Relaxed structures: Im-3m Ta(110) on I4/mmm Ba3In2O6(001)

9 cells of Ta(110) on 4 of Ba3In2O6(001), with [1-1-1] along [010]; the film is strained by +3.9% and −2.0% in the plane and −1.0% along its normal. The learned potential PET-MAD placed the film on the substrate, for up to three pairs of terminations. DFT then relaxed up to 6 Å on each side of the interface, with the rest of the substrate held and the rest of the film rigid, and the same atoms of each slab alone.

The interface (Ba36In24O72Ta45), relaxed in r2SCAN+rVV10:
177
Lattice="8.3855 0 0 0 8.3855 0 0 0 56" pbc="T T F"
O 2.092 2.101 7.097
O 6.285 2.101 7.097
O 2.092 6.294 7.097
O 6.285 6.294 7.097
Ba 0.002 4.19 7.419
Ba 4.194 4.19 7.419
Ba 0.002 8.383 7.419
Ba 4.194 8.383 7.419
In 2.096 2.098 9.156
In 6.289 2.098 9.156
In 2.096 6.29 9.156
In 6.289 6.29 9.156
O 2.096 0.001 9.557
O 6.288 0.001 9.557
O -0.001 2.096 9.554
O 4.192 2.096 9.554
O 2.096 4.193 9.557
O 6.288 4.193 9.557
O -0.001 6.288 9.554
O 4.192 6.288 9.554
Ba 4.192 4.191 11.365
Ba 8.384 4.191 11.365
Ba 4.192 8.384 11.365
Ba 8.384 8.384 11.365
O 2.096 0 13.179
O 6.289 0 13.179
O 0 2.096 13.179
O 4.193 2.096 13.179
O 2.096 4.193 13.179
O 6.289 4.193 13.179
O 0 6.289 13.179
O 4.193 6.289 13.179
In 2.096 2.096 13.573
In 6.289 2.096 13.573
In 2.096 6.289 13.573
In 6.289 6.289 13.573
Ba 0 0 15.317
Ba 4.193 0 15.317
Ba 0 4.193 15.317
Ba 4.193 4.193 15.317
O 2.096 2.096 15.655
O 6.289 2.096 15.655
O 2.096 6.289 15.655
O 6.289 6.289 15.655
O 0 0 17.863
O 4.193 0 17.863
O 0 4.193 17.863
O 4.193 4.193 17.863
Ba 2.096 2.096 18.201
Ba 6.289 2.096 18.201
Ba 2.096 6.289 18.201
Ba 6.289 6.289 18.201
In 0 0 19.945
In 4.193 0 19.945
In 0 4.193 19.945
In 4.193 4.193 19.945
O 2.096 0 20.339
O 6.289 0 20.339
O 0 2.096 20.339
O 4.193 2.096 20.339
O 2.096 4.193 20.339
O 6.289 4.193 20.339
O 0 6.289 20.339
O 4.193 6.289 20.339
Ba 2.096 2.096 22.145
Ba 6.289 2.096 22.145
Ba 2.096 6.289 22.145
Ba 6.289 6.289 22.145
O 2.096 0 23.951
O 6.289 0 23.951
O 0 2.096 23.951
O 4.193 2.096 23.951
O 2.096 4.193 23.951
O 6.289 4.193 23.951
O 0 6.289 23.951
O 4.193 6.289 23.951
In 0 0 24.346
In 4.193 0 24.346
In 0 4.193 24.346
In 4.193 4.193 24.346
Ba 2.096 2.096 26.09
Ba 6.289 2.096 26.09
Ba 2.096 6.289 26.09
Ba 6.289 6.289 26.09
O 0 0 26.428
O 4.193 0 26.428
O 0 4.193 26.428
O 4.193 4.193 26.428
O 2.096 2.096 28.636
O 6.289 2.096 28.636
O 2.096 6.289 28.636
O 6.289 6.289 28.636
Ba 0 0 28.974
Ba 4.193 0 28.974
Ba 0 4.193 28.974
Ba 4.193 4.193 28.974
In 2.096 2.096 30.718
In 6.289 2.096 30.718
In 2.096 6.289 30.718
In 6.289 6.289 30.718
O 2.096 0 31.112
O 6.289 0 31.112
O 0 2.096 31.112
O 4.193 2.096 31.112
O 2.096 4.193 31.112
O 6.289 4.193 31.112
O 0 6.289 31.112
O 4.193 6.289 31.112
Ba 0.005 0.023 32.843
Ba 4.186 0.026 32.859
Ba 0.017 4.175 32.868
Ba 4.183 4.181 32.878
O 4.237 2.125 34.697
O 8.33 2.142 34.742
O 2.117 4.258 34.705
O 8.364 6.275 34.699
O 2.112 8.379 34.682
O 6.267 8.357 34.699
In 2.073 6.313 34.984
O 4.216 6.273 34.994
In 6.27 2.064 35.086
O 6.26 4.202 35.133
In 6.322 6.311 35.113
In 2.13 2.156 35.329
Ba 0.039 0.067 36.56
Ba 0.02 4.271 36.733
Ba 4.128 8.321 36.667
Ba 4.184 4.262 36.773
O 1.86 6.348 37.244
O 6.182 1.561 37.298
O 6.704 6.52 37.332
O 1.848 0.334 38.584
Ta 1.657 6.697 39.212
Ta 7.001 6.67 39.249
Ta 6.191 1.296 39.252
Ta 3.369 1.02 39.823
Ta 0.479 1.208 39.851
Ta 8.078 3.995 39.935
Ta 2.497 3.869 39.965
Ta 5.307 3.94 39.969
Ta 4.347 6.683 40.014
Ta 7.146 2.478 42.019
Ta 0.651 5.328 42.046
Ta 8.075 8.051 41.968
Ta 1.54 2.482 42.089
Ta 4.346 2.498 42.081
Ta 3.421 5.295 42.123
Ta 6.241 5.347 42.061
Ta 2.465 8.084 42.061
Ta 5.301 8.15 42.054
Ta 0.632 1.1 44.362
Ta 3.428 1.1 44.362
Ta 6.223 1.1 44.362
Ta 2.496 3.895 44.362
Ta 5.291 3.895 44.362
Ta 8.086 3.895 44.362
Ta 1.564 6.69 44.362
Ta 4.359 6.69 44.362
Ta 7.154 6.69 44.362
Ta 1.565 2.497 46.705
Ta 4.36 2.497 46.705
Ta 7.155 2.497 46.705
Ta 0.633 5.292 46.705
Ta 3.428 5.292 46.705
Ta 6.224 5.292 46.705
Ta 2.497 8.087 46.705
Ta 5.292 8.087 46.705
Ta 8.087 8.087 46.705
Ta 0.635 1.098 48.881
Ta 3.43 1.098 48.881
Ta 6.226 1.098 48.881
Ta 2.499 3.893 48.881
Ta 5.294 3.893 48.881
Ta 8.089 3.893 48.881
Ta 1.567 6.688 48.881
Ta 4.362 6.688 48.881
Ta 7.157 6.688 48.881

The strained slab of Im-3m Ta(110) alone (Ta45), relaxed in r2SCAN+rVV10:
45
Lattice="8.3855 0 0 0 8.3855 0 0 0 22.4" pbc="T T F"
Ta 0.645 1.154 6.684
Ta 3.44 1.154 6.684
Ta 6.235 1.154 6.684
Ta 2.508 3.949 6.684
Ta 5.303 3.949 6.684
Ta 8.099 3.949 6.684
Ta 1.577 6.744 6.684
Ta 4.372 6.744 6.684
Ta 7.167 6.744 6.684
Ta 1.576 2.552 8.899
Ta 4.371 2.552 8.899
Ta 7.167 2.552 8.899
Ta 0.644 5.347 8.899
Ta 3.44 5.347 8.899
Ta 6.235 5.347 8.899
Ta 2.508 8.142 8.899
Ta 5.303 8.142 8.899
Ta 8.098 8.142 8.899
Ta 0.644 1.154 11.2
Ta 3.439 1.154 11.2
Ta 6.235 1.154 11.2
Ta 2.508 3.949 11.2
Ta 5.303 3.949 11.2
Ta 8.098 3.949 11.2
Ta 1.576 6.745 11.2
Ta 4.371 6.745 11.2
Ta 7.166 6.745 11.2
Ta 1.577 2.551 13.543
Ta 4.372 2.551 13.543
Ta 7.167 2.551 13.543
Ta 0.645 5.346 13.543
Ta 3.44 5.346 13.543
Ta 6.235 5.346 13.543
Ta 2.509 8.141 13.543
Ta 5.304 8.141 13.543
Ta 8.099 8.141 13.543
Ta 0.647 1.152 15.719
Ta 3.442 1.152 15.719
Ta 6.237 1.152 15.719
Ta 2.51 3.947 15.719
Ta 5.306 3.947 15.719
Ta 8.101 3.947 15.719
Ta 1.579 6.742 15.719
Ta 4.374 6.742 15.719
Ta 7.169 6.742 15.719
